Relaxed structures from a DFT study of the aqueous cleavage of the Si-N bond of Si(NH2)2F-NHSiH3 (a cluster model of silicon nitride) by HF with H3O⁺; 3 further explicit waters, its parts already together

They can include metastable forms and fragments. Learned potentials proposed many of the starting structures.

The reactants' complex (2 F, 18 H, 3 N, 4 O and 2 Si atoms, charge +1, singlet), relaxed in B3LYP-D4 in a continuum of water:
29
pbc="F F F"
N 0.405 1.295 -0.651
Si 0.248 -0.26 -1.569
N -1.358 -0.736 -1.32
F 0.617 0.195 -3.065
N 1.37 -1.402 -1.063
Si 2.875 -1.965 -1.748
F 0.657 -1.903 1.903
O -1.586 -1.277 1.487
O 1.576 0.677 1.807
O -2.106 2.487 -0.078
O -1.965 1.204 2.392
H 1.042 1.959 -1.111
H 0.807 1.121 0.312
H -1.647 -1.641 -1.698
H -2.105 -0.051 -1.454
H 1.167 -1.789 -0.132
H 2.835 -3.437 -1.931
H 3.059 -1.297 -3.054
H 4.009 -1.638 -0.849
H -0.383 -1.636 1.741
H -1.599 -1.127 0.508
H -1.729 -0.366 1.88
H 1.214 1.16 2.565
H 1.318 -0.26 1.954
H -2.86 2.189 -0.613
H -2.162 3.456 -0.078
H -0.507 1.791 -0.512
H -1.161 1.532 2.824
H -2.032 1.721 1.555

The products' complex (2 F, 18 H, 3 N, 4 O and 2 Si atoms, charge +1, singlet), relaxed in B3LYP-D4 in a continuum of water:
29
pbc="F F F"
N 0.364 -2.885 -0.687
Si 0.861 -1.045 -0.168
N 0.985 -0.733 -2.11
F -0.771 -0.618 -0.298
N -0.896 1.852 1.257
Si -2.303 1.895 0.095
F 2.479 -1.556 -0.196
O 0.648 -1.467 1.5
O 1.295 0.633 0.1
O -1.059 -0.208 3.136
O 1.306 2.436 -1.953
H -0.575 -2.945 -1.091
H 0.361 -3.487 0.141
H 1.059 0.269 -2.321
H 0.173 -1.076 -2.633
H -0.017 1.475 0.807
H -1.746 1.975 -1.266
H -3.114 0.691 0.335
H -3.05 3.121 0.441
H 1.008 -3.317 -1.357
H -0.444 -0.74 2.558
H 1.457 -1.766 1.936
H -1.072 1.194 2.061
H 2.105 0.745 0.618
H 1.813 -1.175 -2.522
H -1.896 -0.696 3.136
H -0.671 2.774 1.652
H 1.296 1.877 -1.14
H 0.402 2.776 -2.03

An intermediate (2 F, 18 H, 3 N, 4 O and 2 Si atoms, charge +1, singlet), relaxed in B3LYP-D4 in a continuum of water:
29
pbc="F F F"
N -0.67 -1.396 0.446
Si -0.631 -0.929 -1.339
N 1.15 -0.214 -1.031
F 0.091 -2.09 -2.233
N -1.197 0.577 -1.9
Si -2.819 0.969 -2.402
F -2.139 -1.655 -1.555
O 0.89 2.462 0.234
O -0.225 0.843 2.121
O 1.922 -0.554 3.159
O 1.996 -2.221 1
H 2.085 -1.684 1.828
H -0.649 -0.559 1.077
H 1.152 0.684 -0.518
H 1.623 -0.034 -1.923
H 1.172 0.013 2.86
H -3.254 0.188 -3.585
H -3.808 0.759 -1.316
H -2.805 2.409 -2.762
H -1.5 -1.944 0.69
H 1.649 3.005 0.501
H 2.362 -3.094 1.201
H 0.313 3.061 -0.265
H 0.115 1.536 1.505
H 1.749 -0.871 -0.51
H 2.674 0.05 3.256
H 0.175 -1.946 0.715
H -0.874 1.279 2.692
H -0.543 1.357 -1.944

An intermediate (2 F, 18 H, 3 N, 4 O and 2 Si atoms, charge +1, singlet), relaxed in B3LYP-D4 in a continuum of water:
29
pbc="F F F"
N -1.554 1.994 0.708
Si 0.101 0.99 0.567
N 1.655 -0.145 0.249
F 0.532 1.919 -0.768
N 0.947 1.996 1.746
Si 1.057 1.781 3.443
F -0.45 -0.088 1.746
O -0.044 -0.36 -3.124
O -0.826 -0.101 -0.645
O -0.265 -3.125 -2.934
O -0.973 -2.683 -0.281
H -1.384 2.996 0.577
H -2.266 1.717 0.027
H 1.878 -0.707 1.077
H 1.563 -0.799 -0.534
H -0.641 -0.01 -3.803
H -0.265 1.805 4.131
H 1.705 0.498 3.838
H 1.876 2.89 4.001
H -1.974 1.89 1.637
H -0.946 -1.075 -0.408
H -0.119 -1.341 -3.188
H 1.437 2.805 1.37
H -0.541 -0.087 -1.613
H 2.481 0.431 0.059
H -0.924 -3.554 -3.505
H 0.555 -3.624 -3.081
H -0.768 -2.965 -1.204
H -1.85 -3.048 -0.087

An intermediate (2 F, 18 H, 3 N, 4 O and 2 Si atoms, charge +1, singlet), relaxed in B3LYP-D4 in a continuum of water:
29
pbc="F F F"
N -1.213 -0.143 0.487
Si 0.539 -0.376 1.262
N -0.072 -2.032 2.067
F 2.056 -0.585 1.963
N 1.101 1.354 0.569
Si 0.872 2.832 1.586
F -0.036 0.413 2.653
O -0.636 1.631 -1.736
O 0.986 -1.165 -0.199
O -0.523 -2.37 -2.091
O -0.779 -0.208 -3.735
H -1.199 0.509 -0.32
H -1.604 -1.019 0.124
H -0.195 -2.782 1.38
H -0.956 -1.945 2.58
H -0.716 1.026 -2.518
H 1.618 2.664 2.845
H -0.577 3.02 1.785
H 1.43 3.962 0.807
H -1.891 0.226 1.16
H 1.915 -1.432 -0.242
H -1.162 2.417 -1.945
H 0.647 1.513 -0.352
H -0.714 -1.041 -3.2
H 0.618 -2.37 2.746
H -0.026 -3.114 -2.462
H 2.098 1.254 0.341
H 0.063 -1.986 -1.389
H -1.646 -0.249 -4.166

An intermediate (2 F, 18 H, 3 N, 4 O and 2 Si atoms, charge +1, singlet), relaxed in B3LYP-D4 in a continuum of water:
29
pbc="F F F"
N -0.558 -1.135 -1.007
Si -1.055 0.22 0.008
N -1.071 -0.994 1.559
F -0.885 1.311 -1.28
N -2.664 0.72 0.321
Si -3.573 1.91 -0.558
F 0.204 0.963 0.795
O 1.768 -1.978 1.979
O 3.495 0.161 -1.321
O 2.277 2.403 -0.4
O 1.926 -1.75 -0.639
H -0.99 -2.037 -0.799
H -0.677 -0.96 -2.007
H -1.308 -0.492 2.421
H -0.146 -1.421 1.725
H -3.168 0.29 1.095
H -3.74 1.56 -1.991
H -4.918 1.965 0.071
H -2.969 3.265 -0.487
H -1.747 -1.761 1.479
H 1.978 -2.85 2.352
H 2.289 -1.346 2.5
H 3.075 1.021 -1.05
H 2.55 -0.983 -0.919
H 3.596 0.212 -2.284
H 1.953 3.006 -1.087
H 1.472 2.016 -0.004
H 0.903 -1.461 -0.832
H 1.982 -1.852 0.361

An intermediate (2 F, 18 H, 3 N, 4 O and 2 Si atoms, charge +1, singlet), relaxed in B3LYP-D4 in a continuum of water:
29
pbc="F F F"
N -1.331 0.016 0.965
Si 0.559 -0.454 1.072
N 2.402 -1.024 1.416
F 0.062 -1.785 2.031
N 1.094 0.939 0.044
Si 1.614 2.457 0.699
F 0.634 0.51 2.482
O -0.779 1.603 -1.954
O 0.489 -1.493 -0.36
O -3.212 -1.537 -1.083
O -0.973 -0.931 -2.297
H -1.871 -0.567 0.314
H -1.774 -0.089 1.882
H 2.441 -1.91 1.928
H 2.919 -0.339 1.976
H -0.949 0.094 -2.3
H 2.733 2.374 1.679
H 0.483 3.161 1.352
H 2.09 3.299 -0.433
H -1.48 0.988 0.679
H 0.317 -2.421 -0.142
H -0.305 2.103 -2.638
H -0.118 1.468 -1.214
H -3.442 -2.48 -1.083
H 2.931 -1.16 0.549
H -4.017 -1.079 -1.375
H 1.677 0.635 -0.738
H -0.311 -1.192 -1.504
H -1.884 -1.187 -1.947
